Relaxed structures from a DFT study of interstitial La at the 30° Shockley partial in Si (Fd-3m)

They can include metastable forms and reference structures, such as a clean host or a free molecule. Learned potentials proposed many of the starting structures, and made any amorphous part.

The defect in the dipole's cell (LaSi576, charge +2, net moment 1 μB), relaxed in r2SCAN:
577
Lattice="20.5541 -18.8822 0.9265 19.5229 18.8822 -0.7957 0 0 15.3992" pbc="T T T"
Si 11.991 9.03 -0.32
Si 27.568 9.822 -0.266
Si 16.498 5.888 -0.152
Si 25.379 6.67 -0.181
Si 25.363 9.019 -0.186
Si 14.231 9.809 -0.203
Si 14.261 12.178 -0.181
Si 21.013 2.739 -0.05
Si 16.548 3.532 -0.087
Si 23.22 3.531 -0.077
Si 23.169 5.883 -0.129
Si 18.723 6.666 -0.125
Si 18.707 9.022 -0.138
Si 20.93 9.805 -0.135
Si 20.942 12.161 -0.104
Si 16.504 12.947 -0.112
Si 23.161 12.947 -0.13
Si 23.197 15.303 -0.063
Si 16.568 15.305 -0.035
Si 18.808 16.104 -0.013
Si 12.377 -0.411 0.141
Si 18.907 -0.4 0.079
Si 14.548 0.389 0.067
Si 21.111 0.386 0.057
Si 12.422 -2.779 0.267
Si 25.743 -2.764 0.254
Si 28.082 -6.662 0.401
Si 10.29 -6.036 0.437
Si 10.285 -3.727 0.438
Si 30.318 -3.444 0.445
Si 30.321 -5.844 0.498
Si 8.051 -6.728 0.556
Si 5.88 -2.774 0.673
Si 32.604 -2.74 0.834
Si 5.956 -0.393 0.851
Si 3.792 0.409 0.943
Si 39.555 -0.41 1.072
Si 37.364 0.405 1.133
Si 4.069 2.763 1.166
Si 6.336 3.53 1.245
Si 6.378 5.894 1.32
Si 32.96 -0.428 1.442
Si 33.149 3.62 1.443
Si 33.15 5.961 1.487
Si 8.627 6.647 1.519
Si 28.698 6.713 1.61
Si 28.692 9.056 1.628
Si 10.874 9.839 1.577
Si 9.186 -0.625 1.718
Si 10.949 2.694 1.68
Si 30.942 2.897 1.696
Si 13.135 5.88 1.679
Si 26.504 5.89 1.727
Si 15.357 9.03 1.735
Si 24.253 9.798 1.748
Si 24.342 2.743 1.846
Si 13.172 3.516 1.761
Si 26.547 3.534 1.778
Si 19.839 5.88 1.808
Si 15.365 6.668 1.757
Si 22.056 6.664 1.797
Si 22.037 9.017 1.786
Si 17.59 9.806 1.783
Si 24.256 12.147 1.776
Si 17.611 12.165 1.815
Si 19.84 12.95 1.83
Si 28.864 -0.395 1.947
Si 17.675 2.743 1.86
Si 19.892 3.526 1.864
Si 19.893 15.307 1.904
Si 22.118 16.105 1.886
Si 15.592 -0.401 2.04
Si 22.244 -0.407 1.982
Si 11.245 0.368 2.037
Si 17.796 0.391 2.001
Si 24.441 0.391 1.957
Si 17.974 -16.109 2.102
Si 20.201 -15.317 2.083
Si 20.17 -3.539 2.112
Si 15.723 -2.754 2.128
Si 22.386 -2.758 2.118
Si 20.247 -12.96 2.154
Si 22.476 -12.178 2.17
Si 15.838 -12.149 2.209
Si 15.827 -9.801 2.233
Si 22.488 -9.819 2.198
Si 18.043 -9.024 2.195
Si 24.721 -9.041 2.245
Si 18.014 -6.673 2.181
Si 24.706 -6.679 2.222
Si 13.571 -5.905 2.244
Si 20.231 -5.892 2.17
Si 13.526 -3.552 2.193
Si 26.892 -3.532 2.221
Si 26.94 -5.895 2.301
Si 9.171 -2.885 2.329
Si 29.125 -2.723 2.311
Si 29.2 -9.852 2.402
Si 11.391 -9.064 2.35
Si 11.376 -6.725 2.372
Si 31.45 -6.658 2.462
Si 6.943 -5.957 2.499
Si 6.963 -3.619 2.547
Si 30.947 0.607 2.488
Si 33.701 -5.912 2.663
Si 7.258 0.365 2.7
Si 33.756 -3.545 2.757
Si 36.025 -2.779 2.826
Si 2.724 -0.408 2.861
Si 0.535 0.4 2.916
Si 36.335 -0.43 3.068
Si 7.48 2.705 3.153
Si 34.195 0.408 3.255
Si 34.218 2.788 3.334
Si 32.037 6.721 3.43
Si 9.749 3.433 3.537
Si 9.753 5.824 3.477
Si 29.798 6.029 3.54
Si 11.993 9.029 3.531
Si 29.777 3.717 3.569
Si 11.987 6.648 3.577
Si 14.231 9.81 3.649
Si 27.581 9.811 3.58
Si 14.315 2.736 3.727
Si 27.642 2.771 3.711
Si 16.492 5.884 3.698
Si 23.178 5.884 3.718
Si 18.718 6.665 3.725
Si 25.389 6.671 3.662
Si 18.706 9.022 3.711
Si 25.369 9.022 3.659
Si 20.93 9.806 3.714
Si 14.258 12.179 3.677
Si 20.947 12.163 3.744
Si 16.501 12.948 3.743
Si 23.169 12.949 3.717
Si 27.7 0.412 3.831
Si 21.02 2.741 3.796
Si 16.54 3.527 3.764
Si 23.228 3.531 3.769
Si 16.559 15.306 3.826
Si 23.218 15.307 3.782
Si 18.798 16.103 3.845
Si 18.941 -0.398 3.92
Si 25.525 -0.407 3.902
Si 14.435 0.386 3.947
Si 21.141 0.389 3.9
Si 21.284 -16.115 4.001
Si 23.526 -15.322 4.025
Si 19.051 -2.751 4.026
Si 12.223 -0.429 4.047
Si 16.905 -15.303 4.055
Si 23.58 -12.963 4.098
Si 16.929 -12.948 4.118
Si 19.149 -12.168 4.089
Si 19.149 -9.812 4.117
Si 21.373 -9.033 4.12
Si 21.348 -6.677 4.104
Si 16.902 -5.892 4.106
Si 23.574 -5.9 4.131
Si 16.844 -3.54 4.053
Si 23.516 -3.545 4.064
Si 12.415 -2.774 4.124
Si 25.738 -2.753 4.106
Si 25.822 -12.188 4.163
Si 12.513 -9.829 4.246
Si 25.844 -9.821 4.183
Si 14.718 -9.026 4.167
Si 14.692 -6.678 4.158
Si 28.084 -9.043 4.3
Si 28.09 -6.663 4.252
Si 10.245 -5.914 4.293
Si 10.225 -3.554 4.301
Si 30.347 -3.461 4.298
Si 8.047 -6.724 4.405
Si 30.33 -5.849 4.351
Si 5.92 -2.793 4.515
Si 6.134 -0.431 4.639
Si 32.63 -2.743 4.675
Si 3.927 0.39 4.749
Si 30.938 0.617 4.882
Si 39.522 -0.413 4.967
Si 37.34 0.398 5.042
Si 4.088 2.754 5.006
Si 32.999 -0.42 5.095
Si 6.35 3.518 5.079
Si 6.387 5.887 5.161
Si 33.145 3.631 5.274
Si 33.15 5.966 5.334
Si 30.942 2.898 5.398
Si 8.632 6.644 5.364
Si 10.875 9.837 5.429
Si 10.922 2.68 5.546
Si 13.126 5.869 5.533
Si 28.692 6.73 5.497
Si 28.689 9.066 5.499
Si 13.157 3.501 5.616
Si 26.528 3.553 5.633
Si 26.497 5.905 5.586
Si 15.359 6.66 5.608
Si 22.058 6.665 5.642
Si 15.356 9.024 5.586
Si 22.037 9.016 5.634
Si 17.59 9.802 5.634
Si 24.252 9.796 5.595
Si 24.252 12.144 5.628
Si 28.95 -0.379 5.702
Si 17.679 2.745 5.706
Si 24.334 2.745 5.702
Si 19.895 3.528 5.709
Si 19.841 5.882 5.655
Si 17.615 12.161 5.664
Si 19.844 12.948 5.679
Si 19.901 15.305 5.75
Si 22.128 16.105 5.728
Si 15.623 -0.401 5.846
Si 22.239 -0.405 5.845
Si 17.816 0.393 5.823
Si 24.435 0.392 5.82
Si 20.197 -15.315 5.941
Si 17.972 -16.114 5.964
Si 20.244 -12.958 6.008
Si 22.473 -12.173 6.023
Si 22.489 -9.815 6.049
Si 18.044 -9.022 6.046
Si 18.013 -6.671 6.034
Si 20.23 -5.892 6.022
Si 13.532 -3.555 6.042
Si 20.169 -3.538 5.964
Si 15.728 -2.754 5.97
Si 22.384 -2.756 5.968
Si 11.088 0.348 5.988
Si 15.837 -12.146 6.056
Si 15.828 -9.799 6.083
Si 24.722 -9.036 6.096
Si 24.711 -6.674 6.071
Si 13.576 -5.907 6.086
Si 26.945 -5.886 6.147
Si 26.907 -3.52 6.063
Si 29.145 -2.706 6.139
Si 11.39 -9.064 6.174
Si 11.38 -6.728 6.173
Si 29.201 -9.855 6.251
Si 31.448 -6.663 6.317
Si 9.144 -2.874 6.307
Si 6.937 -5.96 6.354
Si 6.945 -3.623 6.426
Si 33.695 -5.908 6.523
Si 33.744 -3.543 6.61
Si 36.005 -2.772 6.683
Si 2.788 -0.409 6.664
Si 0.599 0.398 6.735
Si 7.092 0.393 6.654
Si 36.19 -0.411 6.943
Si 9.142 -0.622 6.963
Si 7.45 2.723 7.024
Si 33.996 0.421 7.067
Si 34.179 2.785 7.174
Si 9.746 5.829 7.332
Si 32.032 6.73 7.275
Si 9.733 3.441 7.394
Si 29.828 3.587 7.366
Si 29.826 5.938 7.381
Si 11.983 6.648 7.429
Si 11.993 9.028 7.382
Si 27.566 9.826 7.431
Si 27.65 2.771 7.545
Si 16.498 5.888 7.548
Si 25.376 6.676 7.515
Si 25.361 9.024 7.511
Si 14.232 9.807 7.5
Si 14.261 12.175 7.524
Si 27.803 0.422 7.612
Si 14.329 2.737 7.574
Si 21.01 2.74 7.647
Si 16.548 3.532 7.613
Si 23.216 3.533 7.619
Si 23.168 5.885 7.569
Si 18.724 6.666 7.575
Si 18.708 9.022 7.562
Si 20.931 9.804 7.565
Si 20.943 12.16 7.597
Si 16.504 12.948 7.589
Si 23.162 12.945 7.569
Si 23.198 15.301 7.637
Si 25.602 -0.402 7.724
Si 21.107 0.387 7.749
Si 16.566 15.307 7.666
Si 18.808 16.104 7.689
Si 21.299 -16.116 7.845
Si 12.377 -0.411 7.841
Si 18.905 -0.399 7.775
Si 14.548 0.389 7.768
Si 16.878 -15.311 7.905
Si 23.538 -15.324 7.866
Si 23.586 -12.965 7.942
Si 19.141 -12.171 7.94
Si 16.837 -3.537 7.904
Si 23.522 -3.54 7.91
Si 19.044 -2.751 7.877
Si 25.746 -2.749 7.947
Si 16.919 -12.954 7.967
Si 25.828 -12.195 8.007
Si 19.149 -9.815 7.966
Si 25.845 -9.826 8.03
Si 14.711 -9.027 8.017
Si 21.373 -9.033 7.97
Si 14.683 -6.679 8.01
Si 21.352 -6.677 7.952
Si 16.893 -5.89 7.957
Si 23.578 -5.897 7.979
Si 12.422 -2.778 7.966
Si 12.497 -9.808 8.096
Si 28.083 -9.044 8.148
Si 28.086 -6.664 8.101
Si 10.289 -6.035 8.136
Si 10.284 -3.727 8.137
Si 30.33 -3.454 8.142
Si 30.322 -5.845 8.201
Si 8.05 -6.725 8.254
Si 5.881 -2.776 8.373
Si 32.601 -2.73 8.525
Si 5.957 -0.395 8.554
Si 3.794 0.408 8.647
Si 39.561 -0.412 8.779
Si 37.372 0.398 8.834
Si 4.069 2.762 8.867
Si 6.336 3.529 8.946
Si 32.859 -0.394 8.971
Si 6.378 5.893 9.02
Si 33.126 3.622 9.129
Si 33.143 5.959 9.177
Si 8.627 6.646 9.219
Si 30.91 2.907 9.305
Si 28.692 6.734 9.303
Si 28.688 9.068 9.331
Si 10.874 9.837 9.279
Si 9.187 -0.626 9.419
Si 10.949 2.694 9.381
Si 13.135 5.879 9.38
Si 26.498 5.908 9.428
Si 15.358 9.029 9.437
Si 24.254 9.798 9.449
Si 24.335 2.747 9.543
Si 13.172 3.516 9.461
Si 26.527 3.558 9.465
Si 19.841 5.88 9.509
Si 15.366 6.667 9.458
Si 22.057 6.664 9.497
Si 22.038 9.016 9.487
Si 17.59 9.805 9.484
Si 24.257 12.146 9.477
Si 17.612 12.164 9.514
Si 19.84 12.949 9.531
Si 28.817 -0.397 9.583
Si 24.441 0.393 9.623
Si 17.677 2.744 9.56
Si 19.894 3.526 9.564
Si 19.893 15.306 9.604
Si 22.118 16.104 9.586
Si 15.594 -0.4 9.741
Si 22.246 -0.405 9.667
Si 11.246 0.368 9.738
Si 17.799 0.391 9.7
Si 17.976 -16.115 9.8
Si 20.201 -15.318 9.783
Si 20.171 -3.539 9.81
Si 15.724 -2.753 9.828
Si 22.386 -2.756 9.813
Si 30.884 0.623 9.785
Si 20.247 -12.961 9.853
Si 15.831 -12.15 9.905
Si 22.476 -12.179 9.869
Si 15.826 -9.802 9.93
Si 22.487 -9.82 9.897
Si 18.042 -9.024 9.893
Si 24.719 -9.043 9.943
Si 18.014 -6.673 9.879
Si 24.704 -6.681 9.92
Si 13.572 -5.903 9.944
Si 20.231 -5.892 9.868
Si 13.526 -3.551 9.893
Si 26.89 -3.533 9.912
Si 11.39 -9.06 10.05
Si 26.935 -5.895 9.997
Si 9.171 -2.886 10.029
Si 29.114 -2.717 9.988
Si 29.199 -9.853 10.102
Si 11.377 -6.723 10.073
Si 31.449 -6.662 10.161
Si 6.944 -5.959 10.201
Si 6.963 -3.62 10.248
Si 33.697 -5.908 10.365
Si 33.746 -3.542 10.438
Si 7.259 0.364 10.401
Si 36.014 -2.778 10.522
Si 2.724 -0.41 10.565
Si 0.535 0.398 10.619
Si 36.287 -0.423 10.748
Si 34.126 0.405 10.833
Si 7.48 2.705 10.854
Si 34.211 2.78 11.006
Si 32.036 6.721 11.121
Si 9.749 3.433 11.237
Si 29.76 3.731 11.178
Si 9.752 5.824 11.177
Si 29.792 6.039 11.231
Si 11.992 9.029 11.232
Si 11.987 6.648 11.278
Si 27.582 9.811 11.286
Si 27.637 0.418 11.434
Si 14.316 2.736 11.427
Si 27.631 2.78 11.386
Si 16.493 5.883 11.399
Si 23.179 5.884 11.42
Si 18.719 6.664 11.425
Si 25.389 6.675 11.367
Si 18.707 9.021 11.411
Si 25.369 9.025 11.364
Si 14.23 9.812 11.351
Si 20.931 9.805 11.415
Si 14.255 12.182 11.375
Si 20.948 12.162 11.444
Si 16.499 12.947 11.441
Si 23.17 12.948 11.418
Si 21.022 2.741 11.498
Si 16.541 3.525 11.465
Si 23.229 3.531 11.47
Si 16.557 15.305 11.516
Si 23.219 15.306 11.482
Si 18.794 16.103 11.543
Si 18.949 -0.397 11.618
Si 25.483 -0.41 11.587
Si 14.437 0.386 11.648
Si 21.151 0.389 11.595
Si 21.283 -16.117 11.7
Si 16.897 -15.305 11.745
Si 23.525 -15.323 11.725
Si 19.053 -2.751 11.725
Si 12.225 -0.429 11.747
Si 23.579 -12.964 11.797
Si 16.927 -12.95 11.811
Si 19.146 -12.169 11.786
Si 19.148 -9.813 11.815
Si 21.371 -9.034 11.818
Si 21.346 -6.679 11.802
Si 16.903 -5.892 11.805
Si 23.571 -5.903 11.829
Si 16.846 -3.54 11.752
Si 23.513 -3.547 11.76
Si 12.416 -2.775 11.824
Si 25.732 -2.753 11.796
Si 25.82 -12.189 11.862
Si 12.513 -9.829 11.945
Si 25.841 -9.822 11.882
Si 14.718 -9.025 11.865
Si 14.693 -6.677 11.856
Si 28.083 -6.664 11.95
Si 28.081 -9.043 11.998
Si 10.246 -5.914 11.994
Si 30.322 -5.848 12.045
Si 10.226 -3.554 12.002
Si 30.329 -3.46 11.978
Si 8.048 -6.724 12.11
Si 5.921 -2.794 12.215
Si 30.904 0.648 12.161
Si 6.135 -0.432 12.34
Si 32.612 -2.74 12.357
Si 3.928 0.39 12.45
Si 32.961 -0.398 12.709
Si 39.501 -0.411 12.662
Si 37.309 0.402 12.718
Si 4.088 2.754 12.706
Si 6.349 3.519 12.779
Si 6.386 5.888 12.861
Si 30.955 2.927 12.983
Si 33.166 3.634 12.954
Si 33.157 5.97 13.024
Si 8.631 6.646 13.064
Si 10.872 9.84 13.128
Si 10.922 2.68 13.245
Si 13.125 5.869 13.233
Si 28.695 6.717 13.195
Si 28.693 9.058 13.205
Si 28.801 -0.437 13.288
Si 13.157 3.501 13.315
Si 26.537 3.545 13.324
Si 26.499 5.898 13.29
Si 15.359 6.66 13.308
Si 22.058 6.664 13.344
Si 15.355 9.023 13.284
Si 22.037 9.016 13.335
Si 17.589 9.802 13.332
Si 24.252 9.796 13.299
Si 24.252 12.144 13.331
Si 17.681 2.744 13.407
Si 24.338 2.745 13.406
Si 19.896 3.527 13.411
Si 19.842 5.881 13.356
Si 17.614 12.161 13.361
Si 19.844 12.949 13.377
Si 19.9 15.306 13.447
Si 22.127 16.105 13.426
Si 15.627 -0.402 13.546
Si 17.822 0.392 13.522
Si 24.434 0.393 13.521
Si 20.191 -15.317 13.639
Si 22.238 -0.406 13.551
Si 17.962 -16.112 13.657
Si 20.24 -12.961 13.705
Si 22.47 -12.176 13.722
Si 15.844 -12.142 13.75
Si 22.485 -9.818 13.748
Si 18.046 -9.021 13.745
Si 18.014 -6.67 13.734
Si 20.23 -5.891 13.722
Si 13.533 -3.556 13.741
Si 20.17 -3.538 13.663
Si 15.729 -2.755 13.669
Si 22.385 -2.757 13.668
Si 11.089 0.348 13.687
Si 15.83 -9.796 13.78
Si 24.717 -9.041 13.795
Si 24.702 -6.68 13.77
Si 13.577 -5.908 13.786
Si 26.935 -5.897 13.846
Si 26.886 -3.533 13.757
Si 29.12 -2.723 13.824
Si 29.199 -9.853 13.95
Si 11.392 -9.068 13.874
Si 11.38 -6.73 13.873
Si 31.444 -6.658 14.011
Si 9.145 -2.874 14.007
Si 6.937 -5.96 14.056
Si 6.945 -3.623 14.127
Si 33.689 -5.901 14.219
Si 33.737 -3.529 14.297
Si 36.002 -2.784 14.377
Si 2.782 -0.407 14.361
Si 0.589 0.399 14.427
Si 7.093 0.394 14.353
Si 36.189 -0.427 14.632
Si 9.143 -0.622 14.662
Si 7.45 2.724 14.723
Si 34 0.427 14.773
Si 34.181 2.796 14.873
La 30.91 0.584 14.981
Si 9.745 5.83 15.031
Si 32.051 6.722 14.974
Si 9.733 3.442 15.093
Si 29.846 3.565 15.072
Si 29.846 5.932 15.082
Si 11.983 6.649 15.128
Si 27.655 2.741 15.24
Si 27.758 0.375 15.305
Si 14.329 2.736 15.273
Si 21.295 -16.116 15.543
Si 25.56 -0.42 15.452
Si 16.884 -15.301 15.603
Si 23.536 -15.324 15.565
Si 23.584 -12.965 15.641
Si 19.144 -12.168 15.639
Si 16.837 -3.538 15.604
Si 23.516 -3.545 15.612
Si 19.045 -2.752 15.577
Si 16.921 -12.945 15.665
Si 25.826 -12.194 15.706
Si 19.15 -9.812 15.666
Si 25.844 -9.824 15.73
Si 14.714 -9.031 15.717
Si 21.373 -9.033 15.67
Si 14.683 -6.681 15.71
Si 21.35 -6.677 15.653
Si 16.894 -5.892 15.657
Si 23.576 -5.9 15.68
Si 12.499 -9.813 15.797
Si 28.083 -9.043 15.847
